Relaxed structures from a DFT study of Ru at the Σ13 (431)[-111] symmetric tilt grain boundary in fcc Cu

They can include metastable forms and reference structures, such as a clean host or a free molecule. Learned potentials proposed many of the starting structures, and made any amorphous part.

A periodic cell (Cu203Ru), relaxed in r2SCAN with the first 30 atoms held:
204
Lattice="8.2576 5.2632 0 -2.0644 10.5264 0 0 0 24.3957" pbc="T T T"
Cu -0.011 1.46 0
Cu 4.099 2.841 0
Cu 1.796 4.2 0
Cu 4.048 5.269 0
Cu 2.053 6.723 0
Cu -0.03 8.105 0
Cu 6.164 8.105 0
Cu 3.86 9.463 0
Cu -0.081 10.531 0
Cu 6.112 10.532 0
Cu 4.118 11.986 0
Cu 5.925 14.727 0
Cu 0.014 5.767 1.167
Cu 6.208 5.767 1.167
Cu 2.079 11.029 1.167
Cu 2.089 2.034 1.319
Cu 4.154 7.297 1.319
Cu 6.218 12.56 1.319
Cu -0.046 3.351 1.593
Cu 2.018 8.614 1.593
Cu 4.084 13.877 1.593
Cu -0.046 3.351 22.803
Cu 2.018 8.614 22.803
Cu 4.084 13.877 22.803
Cu 2.089 2.034 23.076
Cu 4.154 7.297 23.076
Cu 6.218 12.56 23.076
Cu 0.014 5.767 23.229
Cu 6.208 5.767 23.229
Cu 2.079 11.029 23.229
Cu 4.131 4.708 2.215
Cu 0.001 9.97 2.214
Cu 6.196 9.973 2.215
Cu 0.049 0.905 2.393
Cu 2.114 6.17 2.39
Cu 4.178 11.434 2.391
Cu 0.008 7.604 2.751
Cu 6.203 7.605 2.75
Cu 2.073 12.869 2.752
Cu 2.028 3.764 3.067
Cu 4.092 9.028 3.064
Cu 6.156 14.29 3.07
Cu 0.015 5.156 3.515
Cu 6.208 5.157 3.516
Cu 2.079 10.423 3.515
Cu 2.079 1.346 3.804
Cu 4.144 6.609 3.805
Cu 6.208 11.874 3.804
Cu -0.004 2.737 4.135
Cu 2.058 8.003 4.13
Cu 4.125 13.266 4.137
Cu 4.113 4.145 4.568
Cu -0.018 9.408 4.564
Cu 6.176 9.406 4.562
Cu 0.006 0.314 4.867
Cu 2.073 5.578 4.858
Cu 4.135 10.844 4.86
Cu 0.005 6.995 5.211
Cu 6.197 6.994 5.213
Cu 2.067 12.263 5.217
Cu 2.05 3.146 5.567
Cu 4.11 8.412 5.56
Cu 6.178 13.673 5.571
Cu -0.012 4.553 5.934
Cu 6.184 4.552 5.942
Cu 2.054 9.821 5.931
Cu 4.125 5.994 6.266
Cu -0.006 11.257 6.266
Cu 6.184 11.254 6.258
Cu 0.002 2.138 6.623
Cu 2.065 7.404 6.614
Cu 4.127 12.665 6.627
Cu 4.111 3.555 6.991
Cu -0.017 8.813 6.983
Cu 6.169 8.808 6.98
Cu 2.042 4.969 7.322
Cu 4.106 10.229 7.326
Cu 6.177 15.492 7.337
Cu -0.003 6.4 7.626
Cu 6.198 6.396 7.638
Cu 2.066 11.667 7.636
Cu 4.12 7.81 8.049
Cu 2.054 2.554 8.066
Cu 6.182 13.067 8.057
Cu -0.044 3.936 8.398
Cu 6.172 3.936 8.407
Cu 2.041 9.213 8.387
Cu 4.11 5.388 8.696
Cu 6.161 10.643 8.677
Cu -0.02 10.653 8.689
Cu 0.026 1.512 9.106
Cu 2.077 6.81 9.089
Cu 4.149 12.033 9.111
Cu -0.026 8.215 9.433
Cu 6.17 8.191 9.442
Cu 4.118 2.925 9.45
Cu 4.077 9.631 9.81
Cu 6.147 14.902 9.82
Ru 2.004 4.406 9.881
Cu 6.206 5.835 10.005
Cu -0.046 5.875 9.991
Cu 2.063 11.089 10.001
Cu 2.104 1.892 10.601
Cu 4.172 7.17 10.573
Cu 6.209 12.441 10.58
Cu -0.046 3.169 10.905
Cu 2.042 8.478 10.868
Cu 4.111 13.735 10.886
Cu 0.007 10.009 11.044
Cu 6.194 10.019 11.031
Cu 4.192 4.747 11.064
Cu 2.363 6.275 12.091
Cu 0.315 1.032 12.248
Cu 0.155 5.19 12.176
Cu 6.349 5.221 12.213
Cu 0.036 7.627 12.188
Cu 6.221 7.642 12.21
Cu 4.166 9.028 12.194
Cu 2.183 10.471 12.207
Cu 4.42 11.558 12.213
Cu 2.121 12.893 12.213
Cu 6.243 14.289 12.2
Cu 2.128 3.727 12.271
Cu 4.148 4.731 13.383
Cu 0.019 9.984 13.373
Cu 6.212 9.998 13.359
Cu -0.014 3.196 13.539
Cu 2.05 8.426 13.5
Cu 4.123 13.724 13.521
Cu 4.165 7.143 13.798
Cu 6.253 12.412 13.801
Cu 2.12 1.87 13.854
Cu 0.015 5.794 14.392
Cu 6.195 5.81 14.417
Cu 2.08 11.065 14.412
Cu 2.032 4.332 14.624
Cu 4.09 9.605 14.576
Cu 6.156 14.874 14.585
Cu 4.131 2.903 14.963
Cu 0.002 8.156 14.953
Cu 6.183 8.172 14.955
Cu 0.034 1.481 15.292
Cu 2.103 6.74 15.287
Cu 4.175 12.01 15.277
Cu 4.119 5.358 15.725
Cu -0.007 10.609 15.723
Cu 6.186 10.621 15.709
Cu -0.012 3.909 16.01
Cu 2.056 9.167 15.995
Cu 4.122 14.436 16.005
Cu 4.134 7.78 16.337
Cu 6.202 13.043 16.335
Cu 2.069 2.507 16.36
Cu 0.018 6.367 16.759
Cu 6.21 6.374 16.77
Cu 2.085 11.634 16.767
Cu 2.058 4.937 17.081
Cu 4.124 10.2 17.06
Cu 6.188 15.463 17.07
Cu 4.125 3.524 17.419
Cu -0.004 8.781 17.413
Cu 6.188 8.789 17.413
Cu 0.013 2.112 17.778
Cu 2.079 7.376 17.769
Cu 4.145 12.638 17.769
Cu 4.137 5.971 18.14
Cu 0.008 11.227 18.14
Cu 6.203 11.232 18.131
Cu 0.002 4.53 18.466
Cu 6.195 4.531 18.464
Cu 2.067 9.793 18.459
Cu 2.06 3.123 18.837
Cu 4.125 8.388 18.828
Cu 6.189 13.65 18.828
Cu 0.017 6.973 19.183
Cu 6.208 6.977 19.188
Cu 2.082 12.238 19.187
Cu 0.017 0.297 19.537
Cu 2.082 5.562 19.538
Cu 4.146 10.824 19.53
Cu 4.121 4.128 19.835
Cu -0.008 9.388 19.833
Cu 6.185 9.391 19.832
Cu 0.004 2.722 20.265
Cu 2.07 7.986 20.26
Cu 4.134 13.248 20.26
Cu 4.151 6.594 20.596
Cu 0.022 11.854 20.596
Cu 6.215 11.856 20.592
Cu 0.02 5.143 20.884
Cu 6.213 5.143 20.884
Cu 2.085 10.406 20.882
Cu 2.033 3.753 21.326
Cu 4.098 9.017 21.324
Cu 6.161 14.278 21.324
Cu 0.014 7.594 21.641
Cu 6.207 7.597 21.644
Cu 2.079 12.859 21.644
Cu 0.053 0.895 22.009
Cu 2.117 6.16 22.008
Cu 4.181 11.424 22.005
Cu 4.131 4.697 22.186
Cu 0.002 9.958 22.185
Cu 6.195 9.962 22.184

A periodic cell (Cu203Ru), relaxed in r2SCAN with the first 30 atoms held:
204
Lattice="8.2576 5.2632 0 -2.0644 10.5264 0 0 0 24.3957" pbc="T T T"
Cu -0.011 1.46 0
Cu 4.099 2.841 0
Cu 1.796 4.2 0
Cu 4.048 5.269 0
Cu 2.053 6.723 0
Cu -0.03 8.105 0
Cu 6.164 8.105 0
Cu 3.86 9.463 0
Cu -0.081 10.531 0
Cu 6.112 10.532 0
Cu 4.118 11.986 0
Cu 5.925 14.727 0
Cu 0.014 5.767 1.167
Cu 6.208 5.767 1.167
Cu 2.079 11.029 1.167
Cu 2.089 2.034 1.319
Cu 4.154 7.297 1.319
Cu 6.218 12.56 1.319
Cu -0.046 3.351 1.593
Cu 2.018 8.614 1.593
Cu 4.084 13.877 1.593
Cu -0.046 3.351 22.803
Cu 2.018 8.614 22.803
Cu 4.084 13.877 22.803
Cu 2.089 2.034 23.076
Cu 4.154 7.297 23.076
Cu 6.218 12.56 23.076
Cu 0.014 5.767 23.229
Cu 6.208 5.767 23.229
Cu 2.079 11.029 23.229
Cu 4.129 4.697 2.209
Cu 0 9.96 2.21
Cu 6.194 9.964 2.212
Cu 0.052 0.898 2.389
Cu 2.115 6.162 2.39
Cu 4.18 11.423 2.388
Cu 0.012 7.597 2.754
Cu 6.205 7.599 2.751
Cu 2.076 12.86 2.75
Cu 2.031 3.755 3.071
Cu 4.096 9.015 3.071
Cu 6.161 14.28 3.074
Cu 0.018 5.147 3.514
Cu 6.212 5.148 3.508
Cu 2.081 10.406 3.51
Cu 2.084 1.331 3.799
Cu 4.148 6.593 3.8
Cu 6.213 11.859 3.804
Cu 0.001 2.726 4.131
Cu 2.066 7.988 4.137
Cu 4.131 13.253 4.127
Cu 4.119 4.131 4.56
Cu -0.009 9.393 4.564
Cu 6.184 9.392 4.564
Cu 0.014 0.301 4.86
Cu 2.079 5.565 4.863
Cu 4.141 10.823 4.855
Cu 0.014 6.98 5.213
Cu 6.204 6.979 5.208
Cu 2.076 12.241 5.203
Cu 2.055 3.128 5.56
Cu 4.122 8.387 5.564
Cu 6.188 13.656 5.569
Cu 0 4.535 5.934
Cu 6.195 4.537 5.922
Cu 2.062 9.796 5.933
Cu 4.135 5.973 6.261
Cu 0.004 11.236 6.257
Cu 6.197 11.233 6.261
Cu 0.008 2.116 6.619
Cu 2.078 7.38 6.63
Cu 4.141 12.638 6.602
Cu 4.115 3.53 6.97
Cu -0.009 8.792 6.989
Cu 6.184 8.788 6.984
Cu 2.053 4.945 7.331
Cu 4.12 10.197 7.319
Cu 6.187 15.475 7.33
Cu 0.018 6.38 7.632
Cu 6.21 6.377 7.632
Cu 2.079 11.642 7.622
Cu 2.057 2.52 8.044
Cu 4.133 7.777 8.062
Cu 6.2 13.04 8.054
Cu -0.02 3.91 8.388
Cu 2.049 9.18 8.394
Cu 4.113 14.431 8.356
Cu 4.114 5.362 8.681
Cu -0.007 10.634 8.682
Cu 6.184 10.62 8.681
Cu 0.036 1.495 9.129
Cu 2.106 6.757 9.133
Cu 4.169 12.001 9.077
Cu 4.099 2.918 9.419
Cu -0.005 8.174 9.45
Cu 6.184 8.163 9.452
Cu 2.009 4.345 9.795
Cu 4.082 9.606 9.795
Cu 6.166 14.868 9.786
Cu 0.004 5.806 9.979
Cu 6.195 5.774 9.977
Cu 2.076 11.088 9.985
Cu 2.111 1.912 10.601
Cu 4.189 7.166 10.618
Cu 6.248 12.419 10.623
Cu -0.03 3.235 10.877
Cu 2.048 8.492 10.877
Ru 4.085 13.75 10.889
Cu 4.074 4.761 11.041
Cu -0.003 10.025 11.031
Cu 6.168 10.014 11.034
Cu 0.28 1.091 12.21
Cu 2.053 3.806 12.204
Cu 0.063 5.272 12.199
Cu 6.254 5.327 12.222
Cu 2.318 6.331 12.191
Cu 0.025 7.702 12.206
Cu 6.228 7.726 12.225
Cu 4.135 9.066 12.199
Cu 2.146 10.522 12.2
Cu 6.21 14.369 12.2
Cu 4.391 11.586 12.274
Cu 2.064 12.946 12.259
Cu 4.099 4.768 13.376
Cu -0.009 10.04 13.369
Cu 6.173 10.043 13.374
Cu -0.03 3.248 13.533
Cu 2.038 8.498 13.52
Cu 4.104 13.795 13.535
Cu 2.094 1.923 13.818
Cu 4.17 7.177 13.795
Cu 6.239 12.464 13.797
Cu -0.008 5.832 14.415
Cu 6.184 5.831 14.441
Cu 2.058 11.098 14.415
Cu 2.007 4.37 14.6
Cu 4.071 9.638 14.588
Cu 6.146 14.907 14.595
Cu 4.11 2.936 14.967
Cu -0.015 8.197 14.95
Cu 6.174 8.197 14.958
Cu 0.025 1.519 15.288
Cu 2.095 6.776 15.272
Cu 4.16 12.046 15.275
Cu 4.104 5.382 15.724
Cu -0.023 10.646 15.72
Cu 6.167 10.65 15.715
Cu -0.026 3.937 16.012
Cu 2.04 9.195 16.002
Cu 4.107 14.458 16.017
Cu 2.058 2.541 16.35
Cu 4.123 7.805 16.338
Cu 6.191 13.068 16.336
Cu 0.008 6.398 16.767
Cu 6.199 6.397 16.782
Cu 2.072 11.657 16.768
Cu 2.045 4.964 17.071
Cu 4.11 10.226 17.065
Cu 6.175 15.49 17.069
Cu 4.114 3.546 17.421
Cu -0.014 8.809 17.415
Cu 6.177 8.812 17.414
Cu 0.005 2.135 17.78
Cu 2.071 7.396 17.77
Cu 4.135 12.657 17.774
Cu 4.127 5.989 18.14
Cu -0.001 11.252 18.14
Cu 6.193 11.252 18.134
Cu 6.187 4.548 18.471
Cu -0.007 4.551 18.468
Cu 2.059 9.811 18.463
Cu 2.052 3.144 18.834
Cu 4.117 8.406 18.829
Cu 6.181 13.668 18.828
Cu 0.009 6.992 19.185
Cu 6.201 6.995 19.191
Cu 2.073 12.254 19.186
Cu 0.01 0.312 19.536
Cu 2.075 5.577 19.537
Cu 4.14 10.838 19.535
Cu 4.114 4.142 19.837
Cu -0.015 9.405 19.834
Cu 6.178 9.406 19.833
Cu -0.002 2.735 20.266
Cu 2.065 7.998 20.261
Cu 4.127 13.26 20.264
Cu 2.081 1.342 20.595
Cu 4.147 6.606 20.596
Cu 6.212 11.869 20.592
Cu 0.016 5.155 20.884
Cu 6.208 5.155 20.884
Cu 2.08 10.417 20.882
Cu 2.028 3.762 21.33
Cu 4.093 9.026 21.329
Cu 6.158 14.287 21.326
Cu 0.012 7.603 21.644
Cu 6.204 7.604 21.647
Cu 2.075 12.866 21.644
Cu 0.05 0.903 22.007
Cu 2.115 6.168 22.006
Cu 4.179 11.43 22.006
Cu 4.13 4.705 22.185
Cu 0.001 9.968 22.183
Cu 6.195 9.969 22.183

A periodic cell (Cu203Ru), relaxed in r2SCAN with the first 30 atoms held:
204
Lattice="8.2576 5.2632 0 -2.0644 10.5264 0 0 0 24.3957" pbc="T T T"
Cu -0.011 1.46 0
Cu 4.099 2.841 0
Cu 1.796 4.2 0
Cu 4.048 5.269 0
Cu 2.053 6.723 0
Cu -0.03 8.105 0
Cu 6.164 8.105 0
Cu 3.86 9.463 0
Cu -0.081 10.531 0
Cu 6.112 10.532 0
Cu 4.118 11.986 0
Cu 5.925 14.727 0
Cu 0.014 5.767 1.167
Cu 6.208 5.767 1.167
Cu 2.079 11.029 1.167
Cu 2.089 2.034 1.319
Cu 4.154 7.297 1.319
Cu 6.218 12.56 1.319
Cu -0.046 3.351 1.593
Cu 2.018 8.614 1.593
Cu 4.084 13.877 1.593
Cu -0.046 3.351 22.803
Cu 2.018 8.614 22.803
Cu 4.084 13.877 22.803
Cu 2.089 2.034 23.076
Cu 4.154 7.297 23.076
Cu 6.218 12.56 23.076
Cu 0.014 5.767 23.229
Cu 6.208 5.767 23.229
Cu 2.079 11.029 23.229
Cu 4.132 4.707 2.212
Cu 0.003 9.969 2.211
Cu 6.196 9.968 2.214
Cu 0.051 0.904 2.389
Cu 2.117 6.171 2.393
Cu 4.181 11.429 2.391
Cu 0.012 7.603 2.749
Cu 2.079 12.868 2.75
Cu 6.207 7.604 2.751
Cu 2.032 3.763 3.062
Cu 4.097 9.023 3.072
Cu 6.161 14.285 3.065
Cu 0.02 5.151 3.511
Cu 6.212 5.151 3.51
Cu 2.086 10.417 3.516
Cu 2.089 1.344 3.793
Cu 4.151 6.606 3.803
Cu 6.214 11.865 3.804
Cu 0.005 2.734 4.134
Cu 2.067 8.001 4.14
Cu 4.132 13.259 4.133
Cu 4.117 4.141 4.559
Cu -0.006 9.401 4.558
Cu 6.186 9.401 4.566
Cu 0.012 0.31 4.853
Cu 2.081 5.575 4.86
Cu 4.145 10.833 4.866
Cu 0.016 6.982 5.207
Cu 6.207 6.988 5.21
Cu 2.085 12.256 5.213
Cu 2.061 3.147 5.557
Cu 4.124 8.403 5.571
Cu 6.19 13.665 5.559
Cu 0.003 4.544 5.934
Cu 6.187 4.542 5.927
Cu 2.068 9.815 5.941
Cu 0.007 11.257 6.229
Cu 4.134 5.983 6.259
Cu 6.205 11.248 6.262
Cu 0.014 2.128 6.618
Cu 2.082 7.391 6.626
Cu 4.154 12.656 6.625
Cu 4.125 3.543 6.981
Cu -0.003 8.785 6.966
Cu 6.191 8.801 6.986
Cu 2.057 4.965 7.33
Cu 4.134 10.218 7.335
Cu 6.168 15.479 7.314
Cu 0.021 6.387 7.635
Cu 6.205 6.386 7.627
Cu 2.107 11.662 7.641
Cu 2.068 2.562 8.042
Cu 4.141 7.786 8.061
Cu 6.206 13.065 8.06
Cu -0.015 3.929 8.392
Cu 2.081 9.174 8.402
Cu 4.112 14.448 8.393
Cu 4.114 5.367 8.683
Ru 0.004 10.639 8.695
Cu 6.192 10.643 8.684
Cu 0.011 1.524 9.111
Cu 2.11 6.759 9.136
Cu 4.186 12.035 9.128
Cu 4.115 2.922 9.447
Cu 6.183 8.193 9.447
Cu 0.003 8.172 9.456
Cu 2.017 4.352 9.812
Cu 4.097 9.623 9.811
Cu 6.143 14.894 9.818
Cu 0.011 5.811 9.992
Cu 6.188 5.824 9.985
Cu 2.112 11.097 10.034
Cu 2.098 1.901 10.618
Cu 4.179 7.175 10.606
Cu 6.256 12.442 10.602
Cu -0.026 3.216 10.891
Cu 2.048 8.49 10.889
Cu 4.104 13.762 10.871
Cu 4.116 4.757 11.034
Cu 6.192 10.022 11.035
Cu -0.006 10.003 11.087
Cu 4.388 11.58 12.115
Cu 2.077 3.797 12.207
Cu 6.274 5.249 12.201
Cu 0.084 5.252 12.206
Cu 2.336 6.321 12.178
Cu 0.033 7.674 12.217
Cu 6.224 7.675 12.202
Cu 4.143 9.06 12.204
Cu 2.147 10.507 12.239
Cu 2.09 12.938 12.186
Cu 6.202 14.317 12.208
Cu 0.267 1.052 12.254
Cu 4.113 4.745 13.368
Cu -0.013 10.005 13.409
Cu 6.173 10.008 13.369
Cu -0.022 3.226 13.525
Cu 2.037 8.473 13.531
Cu 4.098 13.733 13.511
Cu 2.118 1.904 13.801
Cu 4.171 7.16 13.791
Cu 6.225 12.416 13.785
Cu -0.006 5.806 14.421
Cu 6.19 5.813 14.413
Cu 2.055 11.075 14.444
Cu 2.014 4.355 14.6
Cu 4.072 9.61 14.598
Cu 6.135 14.873 14.595
Cu 4.118 2.916 14.959
Cu -0.02 8.166 14.969
Cu 6.178 8.176 14.955
Cu 0.034 1.492 15.267
Cu 2.095 6.756 15.283
Cu 4.16 12.021 15.278
Cu 4.11 5.366 15.717
Cu -0.024 10.629 15.739
Cu 6.17 10.627 15.716
Cu -0.023 3.911 16.008
Cu 2.039 9.173 16.015
Cu 4.106 14.441 16.003
Cu 2.062 2.524 16.34
Cu 4.125 7.785 16.34
Cu 6.187 13.046 16.339
Cu 0.008 6.374 16.772
Cu 6.204 6.379 16.764
Cu 2.074 11.646 16.78
Cu 2.048 4.946 17.07
Cu 4.111 10.21 17.067
Cu 6.175 15.471 17.067
Cu 4.115 3.533 17.417
Cu -0.017 8.792 17.423
Cu 6.179 8.793 17.415
Cu 0.009 2.116 17.77
Cu 2.071 7.38 17.778
Cu 4.137 12.647 17.775
Cu 4.13 5.976 18.136
Cu 0 11.24 18.146
Cu 6.193 11.237 18.137
Cu -0.005 4.532 18.466
Cu 6.189 4.536 18.464
Cu 2.059 9.799 18.468
Cu 2.054 3.13 18.831
Cu 4.117 8.394 18.829
Cu 6.182 13.655 18.831
Cu 0.009 6.978 19.188
Cu 6.204 6.981 19.183
Cu 2.075 12.246 19.191
Cu 0.012 0.3 19.534
Cu 2.077 5.564 19.537
Cu 4.14 10.829 19.535
Cu 4.116 4.133 19.834
Cu -0.014 9.394 19.837
Cu 6.179 9.395 19.833
Cu 0.001 2.723 20.264
Cu 2.064 7.989 20.265
Cu 4.13 13.254 20.264
Cu 2.083 1.334 20.599
Cu 4.148 6.598 20.593
Cu 6.211 11.858 20.594
Cu 0.016 5.144 20.884
Cu 6.211 5.147 20.883
Cu 2.081 10.409 20.885
Cu 2.031 3.756 21.326
Cu 4.094 9.019 21.325
Cu 6.159 14.281 21.326
Cu 0.011 7.597 21.643
Cu 6.205 7.598 21.642
Cu 2.078 12.863 21.645
Cu 0.051 0.896 22.007
Cu 2.115 6.161 22.007
Cu 4.18 11.424 22.008
Cu 4.13 4.702 22.184
Cu 0 9.962 22.186
Cu 6.193 9.962 22.184

A slab (Cu203Ru), relaxed in r2SCAN with the first 30 atoms held:
204
Lattice="8.2576 5.2632 0 -2.0644 10.5264 0 0 0 36.46" pbc="T T F"
Cu -0.029 3.389 15.951
Cu 2.035 8.652 15.951
Cu 4.101 13.914 15.951
Cu 2.105 2.071 16.213
Cu 4.17 7.334 16.213
Cu 6.234 12.597 16.213
Cu 0.033 5.803 16.358
Cu 6.226 5.803 16.358
Cu 2.098 11.066 16.358
Cu -0.005 1.479 17.526
Cu 4.051 5.285 17.508
Cu 2.059 6.742 17.526
Cu -0.078 10.548 17.508
Cu 6.115 10.548 17.508
Cu 4.125 12.004 17.526
Cu 4.105 2.859 17.551
Cu 1.799 4.215 17.596
Cu -0.025 8.122 17.551
Cu 6.169 8.122 17.551
Cu 3.864 9.479 17.596
Cu 5.928 14.742 17.596
Cu 0.005 5.762 18.693
Cu 6.199 5.762 18.693
Cu 2.071 11.025 18.693
Cu 2.086 2.026 18.859
Cu 4.151 7.29 18.859
Cu 6.215 12.553 18.859
Cu -0.052 3.346 19.14
Cu 2.012 8.609 19.14
Cu 4.077 13.871 19.14
Cu 4.171 4.811 6.501
Cu 0.042 10.074 6.5
Cu 6.234 10.074 6.501
Cu 0.015 3.401 6.798
Cu 2.08 8.665 6.798
Cu 4.144 13.927 6.797
Cu 2.07 1.974 7.096
Cu 4.134 7.238 7.097
Cu 6.199 12.501 7.096
Cu 0.016 5.821 7.394
Cu 6.21 5.821 7.393
Cu 2.08 11.084 7.394
Cu 2.071 4.393 7.725
Cu 4.135 9.656 7.725
Cu 6.2 14.919 7.724
Cu 4.126 2.948 8.061
Cu -0.002 8.211 8.06
Cu 6.191 8.211 8.062
Cu 0 1.537 8.405
Cu 2.064 6.801 8.405
Cu 4.129 12.064 8.404
Cu 4.126 5.416 8.817
Cu -0.003 10.679 8.816
Cu 6.19 10.68 8.817
Cu 0.013 3.988 9.158
Cu 6.206 3.988 9.158
Cu 2.077 9.251 9.159
Cu 2.074 2.582 9.515
Cu 4.138 7.846 9.515
Cu 6.202 13.109 9.514
Cu 0.024 6.426 9.844
Cu 6.217 6.425 9.844
Cu 2.088 11.688 9.845
Cu 2.082 5.009 10.208
Cu 4.146 10.272 10.209
Cu 6.211 15.535 10.208
Cu 4.141 3.582 10.531
Cu 0.012 8.846 10.53
Cu 6.205 8.845 10.531
Cu 0.02 2.17 10.908
Cu 2.084 7.433 10.909
Cu 4.148 12.696 10.907
Cu 4.155 6.024 11.251
Cu 0.026 11.286 11.251
Cu 6.22 11.287 11.251
Cu 0.022 4.594 11.588
Cu 6.216 4.595 11.588
Cu 2.086 9.858 11.589
Cu 2.074 3.184 11.972
Cu 4.139 8.448 11.972
Cu 6.203 13.711 11.972
Cu 0.031 7.028 12.297
Cu 6.225 7.028 12.297
Cu 2.096 12.292 12.298
Cu 0.04 0.353 12.669
Cu 2.104 5.616 12.669
Cu 4.168 10.88 12.67
Cu 4.141 4.178 12.953
Cu 0.012 9.441 12.953
Cu 6.205 9.441 12.953
Cu 0.018 2.778 13.398
Cu 2.083 8.041 13.398
Cu 4.148 13.305 13.397
Cu 2.108 1.383 13.715
Cu 4.172 6.646 13.716
Cu 6.237 11.91 13.715
Cu 0.046 5.195 14.009
Cu 6.24 5.195 14.009
Cu 2.111 10.458 14.01
Cu 2.053 3.799 14.466
Cu 4.116 9.063 14.468
Cu 6.181 14.326 14.466
Cu 0.031 7.64 14.771
Cu 6.223 7.641 14.771
Cu 2.095 12.904 14.773
Cu 0.075 0.946 15.132
Cu 2.14 6.208 15.132
Cu 4.204 11.473 15.131
Cu 4.162 4.746 15.293
Cu 0.032 10.01 15.293
Cu 6.225 10.011 15.293
Cu 4.114 4.696 19.725
Cu -0.015 9.958 19.724
Cu 6.179 9.958 19.725
Cu 0.041 0.896 19.915
Cu 2.105 6.154 19.915
Cu 4.168 11.42 19.918
Cu 0.002 7.591 20.291
Cu 6.196 7.592 20.292
Cu 2.067 12.856 20.289
Cu 2.021 3.75 20.602
Cu 4.085 9.016 20.601
Cu 6.15 14.28 20.6
Cu 0.004 5.146 21.046
Cu 6.197 5.147 21.042
Cu 2.067 10.408 21.042
Cu 2.072 1.327 21.339
Cu 4.137 6.59 21.339
Cu 6.202 11.854 21.338
Cu -0.01 2.726 21.668
Cu 2.053 7.985 21.665
Cu 4.119 13.252 21.666
Cu 4.107 4.127 22.087
Cu -0.019 9.392 22.086
Cu 6.173 9.393 22.088
Cu 0.002 0.302 22.381
Cu 2.068 5.562 22.383
Cu 4.132 10.829 22.386
Cu -0.005 6.977 22.761
Cu 6.191 6.979 22.759
Cu 2.062 12.24 22.755
Cu 2.046 3.131 23.095
Cu 4.108 8.397 23.09
Cu 6.175 13.66 23.086
Cu -0.012 4.544 23.467
Cu 6.181 4.545 23.459
Cu 2.055 9.804 23.46
Cu 4.121 5.969 23.798
Cu -0.012 11.233 23.8
Cu 6.183 11.233 23.801
Cu -0.011 2.122 24.147
Cu 2.053 7.376 24.143
Cu 4.121 12.652 24.141
Cu 4.113 3.535 24.514
Cu -0.014 8.801 24.514
Cu 6.175 8.8 24.516
Cu 4.114 10.222 24.848
Cu 6.178 15.482 24.847
Cu 2.051 4.951 24.851
Cu -0.01 6.374 25.211
Cu 6.181 6.371 25.206
Cu 2.051 11.632 25.203
Cu 2.045 2.519 25.56
Cu 4.112 7.783 25.55
Cu 6.183 13.053 25.553
Cu -0.018 3.938 25.918
Cu 6.175 3.944 25.91
Cu 2.047 9.187 25.906
Cu 4.105 5.364 26.255
Cu -0.029 10.623 26.26
Cu 6.178 10.626 26.256
Cu -0.017 1.514 26.608
Cu 2.052 6.776 26.612
Cu 4.132 12.054 26.603
Cu 6.171 8.192 26.949
Cu 4.1 2.95 26.952
Cu -0.02 8.2 26.957
Cu 2.039 4.338 27.295
Cu 4.127 9.596 27.285
Cu 6.167 14.865 27.293
Cu -0.034 5.769 27.643
Cu 6.15 5.766 27.641
Ru 2.036 11.025 27.72
Cu 2.007 1.901 28.077
Cu 4.091 7.151 28.054
Cu 6.166 12.423 28.051
Cu -0.045 3.303 28.394
Cu 2.022 8.546 28.421
Cu 4.084 13.841 28.385
Cu 4.089 4.758 28.744
Cu 6.171 10.017 28.733
Cu -0.047 10.001 28.772
Cu -0.04 0.903 29.064
Cu 2.037 6.166 29.066
Cu 4.142 11.461 29.101
Cu -0.047 7.581 29.373
Cu 6.162 7.592 29.367
Cu 2.036 12.895 29.413
Cu 4.126 9.019 29.646
Cu 2.032 3.771 29.672
Cu 6.145 14.271 29.664
Cu -0.005 5.162 29.965
Cu 6.177 5.16 29.966
Cu 2.088 10.418 30.061
